Relaxed structures: Cmcm SnSe(010) on Fd-3m Si(100)

4 cells of SnSe(010) on 5 of Si(100), with [100] along [01-3]; the film is strained by +1.5% and +0.9% in the plane and −0.3% along its normal. The learned potential PET-MAD placed the film on the substrate, for up to three pairs of terminations. DFT then relaxed up to 6 Å on each side of the interface, with the rest of the substrate held and the rest of the film rigid, and the same atoms of each slab alone.

The interface (10 H, 32 Se, 85 Si and 32 Sn atoms), relaxed in r2SCAN+rVV10:
159
Lattice="3.8403 7.6806 0 -7.6806 3.8403 0 0 0 60.48" pbc="T T F"
H -1.918 1.659 7.142
H -5.758 5.5 7.142
H -1.918 5.5 7.142
H 1.923 5.5 7.142
H -1.918 9.34 7.142
H -5.766 3.691 8.292
H -1.926 3.691 8.292
H -5.766 7.531 8.292
H -1.926 7.531 8.292
H 1.915 7.531 8.292
Si -1.92 2.223 8.516
Si -5.761 6.063 8.516
Si -1.92 6.063 8.516
Si 1.92 6.063 8.516
Si -1.92 9.904 8.516
Si -0.001 1.895 9.807
Si -3.842 5.736 9.807
Si -0.001 5.736 9.807
Si -3.842 9.576 9.807
Si -0.001 9.576 9.807
Si -3.84 3.818 11.164
Si 0 3.818 11.164
Si -3.84 7.658 11.164
Si 0 7.658 11.164
Si -3.84 11.498 11.164
Si -5.761 3.842 12.52
Si -1.921 3.842 12.52
Si 1.92 3.842 12.52
Si -1.921 7.683 12.52
Si 1.92 7.683 12.52
Si -1.92 1.92 13.874
Si -5.76 5.76 13.874
Si -1.92 5.76 13.874
Si 1.92 5.76 13.874
Si -1.92 9.601 13.874
Si -3.84 1.92 15.232
Si 0 1.92 15.232
Si -3.84 5.76 15.232
Si 0 5.76 15.232
Si -3.84 9.601 15.232
Si 0 0 16.59
Si -3.84 3.84 16.59
Si 0 3.84 16.59
Si -3.84 7.681 16.59
Si 0 7.681 16.59
Si -5.76 3.84 17.948
Si -1.92 3.84 17.948
Si 1.92 3.84 17.948
Si -1.92 7.681 17.948
Si 1.92 7.681 17.948
Si -1.92 1.92 19.305
Si -5.76 5.76 19.305
Si -1.92 5.76 19.305
Si 1.92 5.76 19.305
Si -1.92 9.601 19.305
Si -3.84 1.92 20.663
Si 0 1.92 20.663
Si -3.84 5.76 20.663
Si 0 5.76 20.663
Si -3.84 9.601 20.663
Si 0 0 22.021
Si -3.84 3.84 22.021
Si 0 3.84 22.021
Si -3.84 7.681 22.021
Si 0 7.681 22.021
Si -5.76 3.84 23.378
Si -1.92 3.84 23.378
Si 1.92 3.84 23.378
Si -1.92 7.681 23.378
Si 1.92 7.681 23.378
Si -1.92 1.92 24.736
Si -5.76 5.76 24.736
Si -1.92 5.76 24.736
Si 1.92 5.76 24.736
Si -1.92 9.601 24.736
Si -0.01 1.854 26.068
Si -3.833 1.992 26.107
Si -3.84 5.755 26.135
Si -0.001 5.835 26.074
Si -3.839 9.536 26.092
Si -0.047 3.845 27.28
Si -3.869 11.425 27.441
Si -3.827 7.655 27.527
Si 0.011 7.774 27.458
Si -3.844 3.871 27.564
Si 1.797 3.852 28.696
Si -1.811 3.852 28.804
Si -5.845 3.809 28.87
Si -1.868 7.707 28.875
Si 1.934 7.7 28.852
Si 1.158 5.726 29.947
Si -6.504 5.804 29.947
Si -1.326 1.928 30.114
Si -1.237 5.773 30.065
Si -1.693 9.611 30.273
Sn -3.373 2.536 31.847
Se -5.33 5.938 31.979
Se -3.039 9.525 32.226
Sn 1.872 4.821 32.377
Sn -2.011 6.321 32.609
Sn -0.127 0.796 32.703
Se 0.539 7.668 32.912
Se -0.658 3.976 33.096
Se 2.259 4.909 35.045
Se -3.614 3.011 35.437
Se 0.22 1.026 35.472
Sn 0.791 7.714 35.626
Sn -0.882 3.676 35.769
Se -1.773 6.831 35.784
Sn -2.901 9.253 35.938
Sn -4.826 5.332 36.068
Sn 1.222 3.244 38.676
Sn -2.619 5.165 38.676
Sn 3.142 7.085 38.676
Sn -0.699 9.005 38.676
Se -1.653 2.28 38.894
Se -5.494 4.2 38.894
Se 0.267 6.12 38.894
Se -3.573 8.04 38.894
Se 1.227 3.239 41.372
Se -2.613 5.159 41.372
Se 3.147 7.08 41.372
Se -0.693 9 41.372
Sn -1.664 2.281 41.591
Sn -5.504 4.201 41.591
Sn 0.257 6.121 41.591
Sn -3.584 8.041 41.591
Sn 0.261 1.324 44.529
Sn -3.579 3.244 44.529
Sn 2.182 5.165 44.529
Sn -1.659 7.085 44.529
Se -0.693 4.2 44.747
Se -4.533 6.12 44.747
Se 1.227 8.04 44.747
Se -2.613 9.96 44.747
Se 0.267 1.319 47.226
Se -3.573 3.239 47.226
Se 2.187 5.159 47.226
Se -1.653 7.08 47.226
Sn -0.704 4.201 47.444
Sn -4.544 6.121 47.444
Sn 1.217 8.041 47.444
Sn -2.624 9.961 47.444
Sn 1.129 3.247 50.425
Sn -2.711 5.167 50.425
Sn 3.049 7.087 50.425
Sn -0.791 9.007 50.425
Se -1.482 2.168 50.665
Se -5.322 4.089 50.665
Se 0.438 6.009 50.665
Se -3.402 7.929 50.665
Se 1.399 3.126 53.115
Se -2.441 5.046 53.115
Se 3.319 6.966 53.115
Se -0.521 8.886 53.115
Sn -1.724 2.303 53.361
Sn -5.565 4.223 53.361
Sn 0.196 6.143 53.361
Sn -3.644 8.063 53.361

The strained slab of Cmcm SnSe(010) alone (32 Se and 32 Sn atoms), relaxed in r2SCAN+rVV10:
64
Lattice="3.8403 7.6806 0 -7.6806 3.8403 0 0 0 34.56" pbc="T T F"
Sn 0.258 1.145 7.001
Sn -3.764 3.009 7.006
Sn 1.996 4.929 7.005
Sn -1.663 6.905 6.999
Se -0.74 4.257 7.27
Se -4.822 6.091 7.262
Se 0.937 8.011 7.262
Se -2.66 10.018 7.27
Se -0.006 1.296 9.677
Se -3.63 3.279 9.684
Se 2.131 5.199 9.683
Se -1.926 7.056 9.675
Sn -4.554 5.945 9.947
Sn 1.206 7.864 9.946
Sn -0.883 3.962 9.957
Sn -2.803 9.722 9.957
Sn 1.225 3.269 12.909
Sn -2.615 5.189 12.909
Sn 3.145 7.109 12.909
Sn -0.695 9.029 12.909
Se -1.65 2.304 13.127
Se -5.49 4.224 13.127
Se 0.27 6.145 13.127
Se -3.57 8.065 13.127
Se 1.231 3.264 15.606
Se -2.61 5.184 15.606
Se 3.151 7.104 15.606
Se -0.689 9.024 15.606
Sn -1.66 2.305 15.824
Sn -5.5 4.225 15.824
Sn 0.26 6.145 15.824
Sn -3.58 8.066 15.824
Sn 0.265 1.349 18.762
Sn -3.575 3.269 18.762
Sn 2.185 5.189 18.762
Sn -1.655 7.109 18.762
Se -0.69 4.224 18.98
Se -4.53 6.145 18.98
Se 1.231 8.065 18.98
Se -2.61 9.985 18.98
Se 0.271 1.343 21.459
Se -3.57 3.264 21.459
Se 2.191 5.184 21.459
Se -1.649 7.104 21.459
Sn -0.7 4.225 21.677
Sn -4.54 6.146 21.677
Sn 1.22 8.066 21.677
Sn -2.62 9.986 21.677
Sn 1.133 3.271 24.659
Sn -2.708 5.191 24.659
Sn 3.053 7.112 24.659
Sn -0.787 9.032 24.659
Se -1.479 2.193 24.898
Se -5.319 4.113 24.898
Se 0.442 6.033 24.898
Se -3.399 7.953 24.898
Se 1.403 3.151 27.349
Se -2.437 5.071 27.349
Se 3.323 6.991 27.349
Se -0.517 8.911 27.349
Sn -1.721 2.327 27.594
Sn -5.561 4.247 27.594
Sn 0.2 6.167 27.594
Sn -3.641 8.087 27.594
